Relaxed structures from a DFT study of O on N's site at the threading mixed (a+c) dislocation in GaN (P63mc)

They can include metastable forms and reference structures, such as a clean host or a free molecule. Learned potentials proposed many of the starting structures, and made any amorphous part.

The defect in the dipole's cell (Ga336N335O, charge +1), relaxed in r2SCAN:
672
Lattice="19.2073 -19.3712 2.4399 18.9034 19.3712 -3.2153 0 0 10.3674" pbc="T T T"
N 16.953 11.993 -1.866
N 21.709 9.215 -1.776
N 20.168 11.984 -1.759
N 23.335 11.997 -1.796
N 15.476 14.841 -1.809
N 18.725 14.768 -1.659
N 21.919 14.763 -1.639
Ga 28.031 7.466 -1.506
Ga 13.678 10.157 -1.549
Ga 26.444 10.172 -1.374
N 20.625 17.535 -1.433
N 17.447 17.57 -1.443
Ga 16.893 10.115 -1.275
Ga 15.339 12.942 -1.315
Ga 24.907 7.431 -1.2
Ga 23.296 10.162 -1.181
Ga 24.935 12.92 -1.189
Ga 26.611 4.725 -1.12
Ga 18.547 7.348 -1.14
Ga 21.755 7.389 -1.084
Ga 20.113 10.133 -1.149
Ga 18.573 12.896 -1.129
Ga 21.772 12.908 -1.092
Ga 17.155 15.694 -0.999
Ga 20.336 4.612 -0.909
Ga 23.508 4.65 -0.933
Ga 20.359 15.671 -0.94
Ga 28.582 2.095 -0.765
Ga 25.46 1.916 -0.683
Ga 19.083 18.449 -0.714
Ga 35.34 0.967 -0.624
Ga 32.225 1.238 -0.578
Ga 19.147 1.821 -0.62
Ga 22.306 1.865 -0.625
Ga 30.303 -0.498 -0.482
N 32.554 4.77 -0.381
Ga 21.064 -0.929 -0.29
Ga 24.223 -0.89 -0.314
Ga 27.354 -0.801 -0.323
N 7.076 4.639 -0.281
Ga 12.853 0.537 -0.127
Ga 34.168 3.78 -0.11
N 10.352 4.573 -0.112
N 8.86 7.394 -0.062
Ga 26.215 -3.635 0.03
Ga 9.882 0.841 0.029
Ga 3.565 0.918 0.049
Ga 6.73 0.912 0.037
N 31.314 -4.402 0.131
N 10.523 10.205 0.102
N 12.118 7.321 0.221
Ga 16.795 -3.799 0.316
Ga 29.495 -3.584 0.257
Ga 5.441 3.694 0.262
Ga 8.652 3.662 0.33
N 29.551 4.805 0.277
Ga 28.021 -6.389 0.364
N 13.718 4.405 0.403
N 27.976 7.477 0.432
N 13.722 10.176 0.423
Ga 7.208 6.466 0.454
Ga 11.927 3.572 0.557
Ga 10.427 6.409 0.641
N 15.329 7.28 0.592
N 26.402 10.188 0.569
Ga 31.276 -6.305 0.733
N 12.204 -4.767 0.721
Ga 31.182 4.078 0.723
N 24.889 7.421 0.745
N 16.916 10.121 0.691
N 15.373 12.966 0.653
Ga 15.399 -6.583 0.83
N 26.593 4.693 0.822
N 18.566 7.329 0.824
N 20.113 10.135 0.808
N 23.275 10.169 0.769
N 18.57 12.916 0.831
N 24.891 12.949 0.759
N 10.642 -7.431 0.878
N 17.133 4.501 0.929
Ga 29.602 6.621 0.884
N 21.759 7.375 0.87
Ga 12.081 9.199 0.868
N 21.747 12.929 0.862
N 33.472 -1.657 0.994
N 23.525 4.623 1.018
Ga 13.673 6.283 1.018
N 17.131 15.725 0.962
N 20.321 15.704 1.017
N 20.366 4.579 1.051
Ga 28.014 9.285 1.057
Ga 13.698 12.046 1.076
N 7.547 -7.381 1.231
Ga 13.847 -4.057 1.182
Ga 33.128 -3.543 1.249
N 28.651 2.012 1.176
Ga 15.277 9.168 1.19
N 19.037 18.492 1.24
Ga 12.276 -6.577 1.329
N 9.224 -4.662 1.261
N 35.35 1.027 1.335
N 32.24 1.332 1.347
N 19.177 1.777 1.34
N 22.343 1.832 1.333
N 25.505 1.876 1.277
Ga 26.497 6.541 1.316
Ga 24.875 9.255 1.339
N 30.291 -0.526 1.443
N 16.018 1.631 1.354
Ga 28.183 3.84 1.419
Ga 16.953 6.396 1.406
Ga 18.509 9.197 1.404
Ga 16.934 11.977 1.351
Ga 23.337 11.995 1.437
Ga 15.456 14.792 1.404
Ga 10.69 -9.23 1.496
N 6.156 -4.604 1.49
Ga 23.368 6.482 1.522
Ga 21.714 9.226 1.454
Ga 20.156 11.976 1.467
N 11.202 -1.983 1.56
N 24.251 -0.925 1.642
N 27.373 -0.846 1.624
Ga 15.612 3.504 1.591
Ga 20.189 6.449 1.55
Ga 18.704 14.742 1.562
Ga 21.902 14.747 1.59
N 8.056 -1.848 1.679
N 14.767 -1.369 1.703
N 17.91 -1.061 1.724
N 21.09 -0.968 1.667
Ga 35.14 -0.861 1.742
Ga 18.814 3.649 1.747
Ga 25.132 3.735 1.69
Ga 9.161 -6.498 1.774
Ga 10.829 -3.82 1.844
N 4.892 -1.831 1.756
N 12.836 0.568 1.803
Ga 21.998 3.697 1.774
N 34.139 3.864 1.821
Ga 17.431 17.53 1.781
Ga 20.601 17.511 1.794
N 23.038 -3.713 1.949
Ga 32.113 -0.592 1.887
N 19.879 -3.752 2.022
N 26.245 -3.672 1.992
N 3.59 0.942 2.004
N 6.755 0.94 1.991
N 9.897 0.882 1.98
Ga 27.157 1.039 2.008
Ga 30.358 1.474 2.034
N 23.064 -14.727 2.122
Ga 7.764 -3.706 2.129
Ga 17.676 0.826 2.106
Ga 20.812 0.908 2.083
Ga 23.974 0.95 2.055
Ga 33.854 2.012 2.143
N 19.893 -14.723 2.19
N 21.625 -6.489 2.19
N 24.819 -6.46 2.174
Ga 4.628 -3.69 2.25
N 29.502 -3.557 2.192
Ga 14.658 0.574 2.249
N 5.466 3.719 2.22
N 21.626 -11.982 2.269
N 24.825 -11.971 2.252
N 23.269 -9.226 2.261
N 26.487 -9.2 2.322
N 28.059 -6.402 2.328
N 16.774 -3.884 2.253
Ga 29.032 -1.674 2.345
N 8.684 3.698 2.293
N 16.772 -14.661 2.383
N 18.469 -11.971 2.429
N 20.092 -9.249 2.358
N 18.475 -6.54 2.371
Ga 19.56 -1.886 2.442
Ga 22.721 -1.842 2.389
Ga 25.88 -1.793 2.387
Ga 12.88 -1.399 2.404
Ga 9.705 -1.002 2.382
Ga 6.519 -0.93 2.447
N 7.231 6.486 2.414
Ga 19.606 -18.455 2.524
Ga 16.396 -2.037 2.532
Ga 3.345 -0.924 2.486
N 11.96 3.595 2.516
N 31.066 3.761 2.542
N 16.935 -9.258 2.616
N 10.463 6.428 2.607
Ga 21.473 -15.686 2.723
N 15.329 -11.939 2.748
N 31.343 -6.297 2.711
Ga 21.495 -4.624 2.691
Ga 24.67 -4.587 2.67
Ga 11.565 1.698 2.713
Ga 2.044 1.846 2.732
Ga 5.211 1.849 2.709
Ga 8.384 1.816 2.723
Ga 18.334 -15.678 2.838
Ga 23.238 -7.373 2.845
N 15.34 -6.56 2.769
Ga 27.925 -4.503 2.8
N 29.542 6.553 2.819
N 12.117 9.194 2.841
Ga 20.06 -12.92 2.94
Ga 23.221 -12.91 2.852
Ga 21.696 -10.155 2.937
Ga 24.873 -10.129 2.912
Ga 20.09 -7.411 2.95
Ga 26.442 -7.332 2.903
Ga 18.391 -4.684 2.858
Ga 7.098 4.612 2.941
Ga 32.677 4.697 2.86
Ga 28.083 -10.118 3.038
N 13.785 -9.238 3.007
N 13.729 -3.781 3.001
N 13.735 6.295 2.996
N 27.967 9.252 2.998
N 13.717 12.063 3.049
Ga 18.552 -10.163 3.116
Ga 29.678 -7.28 3.144
Ga 10.359 4.528 3.1
Ga 16.937 -12.885 3.175
N 12.2 -11.892 3.197
Ga 16.969 -7.439 3.232
N 33.12 -3.531 3.205
Ga 8.849 7.375 3.154
N 15.307 9.169 3.162
N 12.213 -6.526 3.269
Ga 15.319 -4.72 3.326
N 26.447 6.491 3.259
N 24.849 9.235 3.286
Ga 10.489 10.187 3.313
N 16.952 11.995 3.318
Ga 15.412 -10.14 3.443
N 10.634 -9.204 3.436
Ga 31.38 -4.443 3.373
N 28.098 3.742 3.359
N 16.979 6.376 3.371
Ga 12.079 7.293 3.431
N 18.523 9.194 3.366
N 21.709 9.215 3.408
N 20.168 11.984 3.425
N 23.335 11.997 3.388
N 15.472 14.846 3.376
N 15.543 3.517 3.526
Ga 29.685 4.764 3.497
N 20.18 6.425 3.507
N 23.338 6.448 3.472
N 18.725 14.767 3.525
N 21.919 14.763 3.545
Ga 13.826 -12.799 3.589
N 25.073 3.68 3.636
Ga 13.758 4.414 3.641
Ga 13.678 10.157 3.634
Ga 13.839 -7.44 3.666
N 9.102 -6.46 3.717
N 35.102 -0.819 3.696
N 18.772 3.618 3.705
N 21.952 3.654 3.728
Ga 28.033 7.463 3.674
N 17.446 17.568 3.741
N 10.735 -3.738 3.78
N 32.097 -0.566 3.827
Ga 15.296 7.285 3.803
Ga 26.445 10.172 3.808
N 20.625 17.535 3.751
Ga 12.265 -10.098 3.866
Ga 16.892 10.115 3.909
Ga 15.337 12.944 3.868
Ga 12.35 -4.724 3.967
N 20.764 0.859 4.037
N 23.922 0.898 4.012
N 27.108 0.985 3.973
N 30.295 1.342 3.981
Ga 18.547 7.349 4.044
Ga 24.908 7.431 3.983
Ga 20.113 10.133 4.035
Ga 23.296 10.162 4.002
Ga 24.935 12.92 3.995
Ga 10.707 -7.409 4.123
N 7.698 -3.658 4.075
N 17.63 0.786 4.056
N 33.83 2.094 4.097
Ga 17.086 4.552 4.143
Ga 26.615 4.724 4.06
Ga 21.755 7.389 4.099
Ga 18.573 12.896 4.055
Ga 21.772 12.908 4.092
N 4.575 -3.651 4.201
Ga 33.472 -1.74 4.225
N 14.622 0.547 4.182
Ga 17.154 15.693 4.184
Ga 20.359 15.67 4.244
N 22.677 -1.891 4.344
N 25.846 -1.843 4.345
N 28.973 -1.758 4.312
N 12.828 -1.328 4.34
N 9.646 -0.952 4.341
Ga 20.337 4.612 4.274
Ga 23.51 4.65 4.251
N 19.514 -1.939 4.397
N 3.292 -0.883 4.44
N 6.46 -0.884 4.403
Ga 28.609 2.098 4.416
N 19.625 -18.422 4.48
Ga 7.573 -7.379 4.471
Ga 9.253 -4.686 4.505
N 16.395 -2.114 4.483
Ga 25.468 1.917 4.504
Ga 19.082 18.448 4.47
N 21.449 -4.663 4.643
N 24.649 -4.618 4.631
Ga 30.329 -0.54 4.618
Ga 35.336 0.968 4.556
Ga 32.191 1.273 4.575
Ga 15.993 1.708 4.576
Ga 19.148 1.821 4.564
Ga 22.309 1.866 4.559
N 21.489 -15.662 4.676
Ga 6.15 -4.619 4.726
N 11.502 1.781 4.671
N 1.991 1.886 4.685
N 5.164 1.889 4.664
N 8.344 1.864 4.68
N 18.338 -15.644 4.787
N 23.23 -12.893 4.806
N 23.221 -7.387 4.8
N 18.318 -4.74 4.802
N 27.924 -4.551 4.77
Ga 11.15 -2.07 4.793
N 32.598 4.822 4.793
N 20.052 -12.903 4.889
N 21.682 -10.152 4.888
N 24.88 -10.124 4.87
N 20.047 -7.429 4.897
N 26.448 -7.346 4.866
Ga 8.025 -1.881 4.906
Ga 14.739 -1.285 4.941
Ga 17.89 -0.998 4.946
Ga 21.066 -0.928 4.894
Ga 24.227 -0.888 4.869
Ga 27.368 -0.804 4.851
N 7.077 4.639 4.903
N 28.108 -10.115 5.004
Ga 4.865 -1.853 4.984
N 16.907 -12.862 5.116
N 18.517 -10.161 5.06
N 29.716 -7.292 5.117
Ga 12.853 0.537 5.057
Ga 34.177 3.789 5.068
N 10.352 4.572 5.071
N 8.86 7.393 5.122
Ga 18.095 -17.508 5.244
N 16.902 -7.468 5.175
Ga 23.014 -3.679 5.175
Ga 26.218 -3.636 5.212
Ga 9.882 0.84 5.212
Ga 3.565 0.918 5.232
Ga 6.731 0.911 5.22
N 15.204 -4.809 5.264
N 31.315 -4.398 5.315
Ga 19.866 -3.711 5.254
N 10.523 10.202 5.285
Ga 19.953 -14.756 5.424
Ga 23.104 -14.753 5.351
N 15.358 -10.155 5.383
Ga 21.625 -6.462 5.422
Ga 24.802 -6.434 5.4
Ga 29.495 -3.578 5.433
Ga 5.442 3.694 5.446
N 29.531 4.835 5.441
N 12.119 7.32 5.405
N 13.761 -12.837 5.527
Ga 21.66 -11.992 5.502
Ga 24.837 -11.981 5.478
Ga 23.276 -9.217 5.491
Ga 26.473 -9.197 5.543
Ga 28.022 -6.389 5.545
Ga 16.796 -3.798 5.499
Ga 8.653 3.662 5.514
Ga 16.86 -14.705 5.625
Ga 20.121 -9.238 5.595
N 13.766 -7.474 5.606
Ga 18.498 -6.508 5.612
N 13.718 4.404 5.587
Ga 7.209 6.465 5.638
N 27.968 7.488 5.614
N 13.722 10.175 5.607
Ga 18.527 -11.985 5.668
Ga 11.927 3.572 5.741
N 12.202 -10.129 5.805
Ga 31.196 4.211 5.845
Ga 10.427 6.408 5.824
N 15.329 7.279 5.776
N 26.399 10.192 5.753
N 15.373 12.966 5.836
Ga 16.987 -9.262 5.857
Ga 31.276 -6.304 5.916
N 12.204 -4.767 5.904
N 24.888 7.422 5.929
N 16.916 10.121 5.875
N 24.89 12.951 5.943
Ga 15.403 -11.964 5.986
Ga 15.4 -6.582 6.013
N 26.592 4.696 6.003
N 18.566 7.329 6.007
N 20.113 10.135 5.992
N 23.275 10.17 5.952
N 18.57 12.916 6.015
N 21.746 12.93 6.046
N 10.642 -7.43 6.062
N 17.134 4.501 6.113
Ga 29.594 6.644 6.064
N 21.76 7.375 6.054
Ga 12.082 9.198 6.052
N 17.13 15.725 6.145
N 33.461 -1.647 6.192
N 20.368 4.579 6.235
N 23.529 4.621 6.202
Ga 13.673 6.283 6.202
Ga 28.011 9.293 6.241
N 20.32 15.704 6.2
Ga 13.845 -9.261 6.25
Ga 13.698 12.044 6.26
Ga 12.272 -11.92 6.439
N 7.547 -7.382 6.414
N 9.224 -4.662 6.445
Ga 13.847 -4.057 6.365
Ga 33.119 -3.538 6.432
N 28.722 2.021 6.376
Ga 15.277 9.168 6.374
N 19.034 18.491 6.424
Ga 12.275 -6.577 6.513
O 30.369 -0.826 6.528
N 35.343 1.019 6.516
N 32.181 1.313 6.532
N 16.02 1.631 6.538
N 19.181 1.777 6.524
N 22.353 1.831 6.517
N 25.533 1.874 6.463
Ga 26.495 6.544 6.499
Ga 24.874 9.256 6.523
Ga 16.934 11.977 6.535
Ga 28.183 3.851 6.591
Ga 16.953 6.396 6.589
Ga 18.509 9.197 6.588
Ga 21.714 9.226 6.638
Ga 23.337 11.996 6.621
Ga 15.454 14.791 6.587
Ga 10.689 -9.23 6.678
N 6.156 -4.604 6.674
N 11.202 -1.983 6.744
Ga 20.189 6.449 6.734
Ga 23.368 6.481 6.705
Ga 20.156 11.976 6.651
Ga 18.703 14.742 6.746
N 24.268 -0.923 6.825
N 27.426 -0.846 6.807
Ga 15.613 3.503 6.774
Ga 21.901 14.747 6.774
N 4.892 -1.831 6.939
N 8.056 -1.848 6.863
N 14.768 -1.368 6.887
N 17.914 -1.061 6.908
N 21.097 -0.967 6.851
Ga 35.139 -0.868 6.929
Ga 18.815 3.649 6.931
Ga 25.137 3.734 6.873
Ga 9.161 -6.498 6.958
Ga 10.829 -3.82 7.028
N 12.837 0.568 6.986
Ga 22.001 3.697 6.957
N 34.126 3.846 7.002
Ga 17.425 17.529 6.966
Ga 20.599 17.511 6.978
N 23.042 -3.711 7.132
Ga 32.111 -0.559 7.083
N 18.037 -17.459 7.198
N 19.881 -3.751 7.205
N 26.252 -3.668 7.175
N 3.589 0.942 7.187
N 6.754 0.94 7.175
N 9.897 0.883 7.164
Ga 23.99 0.952 7.238
Ga 27.203 1.046 7.189
N 23.065 -14.727 7.306
Ga 7.764 -3.705 7.312
Ga 17.679 0.826 7.29
Ga 20.819 0.909 7.266
Ga 30.479 1.905 7.334
Ga 33.851 1.992 7.316
N 19.896 -14.722 7.374
N 24.826 -11.971 7.436
N 23.27 -9.225 7.445
N 21.627 -6.487 7.373
N 24.821 -6.457 7.358
N 16.776 -3.883 7.436
Ga 4.627 -3.69 7.434
N 29.505 -3.586 7.379
Ga 14.659 0.575 7.433
N 5.465 3.719 7.403
N 21.628 -11.981 7.453
N 20.094 -9.246 7.542
N 26.486 -9.203 7.505
N 28.057 -6.411 7.51
N 8.683 3.698 7.477
N 16.783 -14.655 7.569
N 18.475 -11.967 7.613
N 18.478 -6.536 7.554
Ga 19.565 -1.885 7.625
Ga 22.73 -1.839 7.572
Ga 25.897 -1.786 7.568
Ga 29.01 -1.737 7.565
Ga 12.881 -1.4 7.587
Ga 9.705 -1.002 7.566
Ga 6.519 -0.93 7.631
N 7.23 6.486 7.598
Ga 19.605 -18.455 7.707
Ga 16.398 -2.035 7.716
Ga 3.345 -0.924 7.67
N 11.96 3.595 7.699
N 31.045 3.798 7.664
N 16.941 -9.25 7.799
N 10.463 6.428 7.791
Ga 21.474 -15.686 7.907
N 15.345 -11.92 7.928
N 31.342 -6.302 7.893
Ga 21.497 -4.622 7.875
Ga 24.673 -4.583 7.854
Ga 11.565 1.698 7.897
Ga 2.042 1.845 7.915
Ga 5.21 1.849 7.893
Ga 8.384 1.816 7.907
Ga 18.338 -15.678 8.021
Ga 23.222 -12.91 8.036
Ga 23.239 -7.372 8.028
N 15.342 -6.557 7.952
Ga 18.393 -4.682 8.041
Ga 27.921 -4.521 7.986
N 29.541 6.554 8.002
N 12.117 9.194 8.025
Ga 20.063 -12.919 8.124
Ga 21.697 -10.154 8.121
Ga 24.873 -10.13 8.096
Ga 20.091 -7.409 8.134
Ga 26.439 -7.336 8.087
Ga 7.098 4.612 8.125
Ga 32.689 4.682 8.059
Ga 28.083 -10.119 8.222
N 13.788 -9.233 8.191
N 13.729 -3.779 8.183
N 13.735 6.295 8.18
N 27.967 9.253 8.182
N 13.718 12.062 8.233
Ga 18.554 -10.16 8.299
Ga 29.678 -7.284 8.328
Ga 10.359 4.528 8.284
Ga 8.849 7.375 8.338
N 15.307 9.168 8.346
Ga 16.943 -12.88 8.358
N 12.205 -11.883 8.382
Ga 16.972 -7.433 8.416
N 33.114 -3.536 8.388
N 26.446 6.491 8.443
N 12.214 -6.523 8.452
Ga 15.32 -4.717 8.51
N 28.098 3.748 8.535
N 18.524 9.193 8.549
N 24.849 9.235 8.47
Ga 10.488 10.186 8.497
Ga 15.42 -10.127 8.627
N 10.633 -9.2 8.62
Ga 31.375 -4.449 8.556
N 16.979 6.376 8.555
Ga 12.079 7.293 8.614
N 15.542 3.517 8.71
Ga 29.667 4.786 8.715
N 20.18 6.425 8.691
N 23.337 6.448 8.656
Ga 13.847 -12.761 8.774
Ga 13.841 -7.435 8.849
N 25.072 3.68 8.819
Ga 13.758 4.414 8.824
N 9.101 -6.459 8.901
N 35.092 -0.82 8.881
N 18.772 3.618 8.889
N 21.95 3.653 8.911
Ga 12.266 -10.089 9.048
N 10.734 -3.737 8.963
N 32.056 -0.579 8.995
Ga 15.295 7.285 8.986
N 27.096 0.98 9.144
Ga 12.35 -4.722 9.15
N 17.628 0.786 9.239
N 20.761 0.858 9.22
N 23.917 0.896 9.193
N 30.308 1.393 9.173
Ga 10.707 -7.406 9.306
N 7.697 -3.657 9.259
N 33.834 2.083 9.263
Ga 17.085 4.552 9.326
N 4.575 -3.651 9.385
Ga 33.452 -1.743 9.398
N 14.621 0.547 9.366
N 22.675 -1.892 9.526
N 25.841 -1.845 9.522
N 28.974 -1.742 9.495
N 12.827 -1.328 9.524
N 9.645 -0.951 9.525
N 19.512 -1.94 9.58
N 3.291 -0.883 9.624
N 6.459 -0.884 9.587
N 19.622 -18.423 9.663
Ga 7.571 -7.377 9.655
Ga 9.252 -4.685 9.689
N 16.395 -2.114 9.667
N 21.448 -4.664 9.827
N 24.648 -4.618 9.814
Ga 15.992 1.708 9.76
N 5.164 1.89 9.848
N 21.487 -15.662 9.86
Ga 6.149 -4.618 9.91
N 11.502 1.781 9.855
N 1.991 1.886 9.869
N 8.344 1.864 9.863
N 18.333 -15.648 9.971
N 23.229 -12.893 9.99
N 23.221 -7.387 9.983
N 18.317 -4.741 9.986
N 27.922 -4.551 9.955
Ga 11.149 -2.069 9.977
N 20.05 -12.905 10.073
N 21.681 -10.153 10.072
N 24.879 -10.125 10.054
N 20.046 -7.431 10.081
N 26.448 -7.346 10.05
Ga 8.024 -1.881 10.089
Ga 14.738 -1.285 10.124
Ga 17.889 -0.999 10.13
N 18.514 -10.165 10.244
N 28.108 -10.116 10.188
Ga 4.864 -1.853 10.168
N 16.901 -12.869 10.301
N 29.715 -7.293 10.301
Ga 18.092 -17.511 10.428
N 16.9 -7.471 10.359
N 15.203 -4.81 10.447
Ga 19.865 -3.712 10.438
Ga 23.013 -3.68 10.359
Ga 23.103 -14.754 10.535
Ga 19.95 -14.758 10.609
N 15.354 -10.163 10.569
Ga 21.624 -6.463 10.606
Ga 24.801 -6.434 10.584
N 13.753 -12.856 10.715
Ga 21.658 -11.992 10.686
Ga 24.836 -11.981 10.662
Ga 23.275 -9.217 10.675
Ga 26.473 -9.197 10.728
Ga 16.853 -14.714 10.808
Ga 20.119 -9.24 10.778
N 13.765 -7.475 10.79
Ga 18.497 -6.51 10.796
Ga 18.523 -11.989 10.852
N 12.202 -10.131 10.988
Ga 16.984 -9.266 11.042
Ga 15.399 -11.972 11.176
Ga 13.844 -9.262 11.435
Ga 12.271 -11.919 11.626
N 18.038 -17.461 12.381
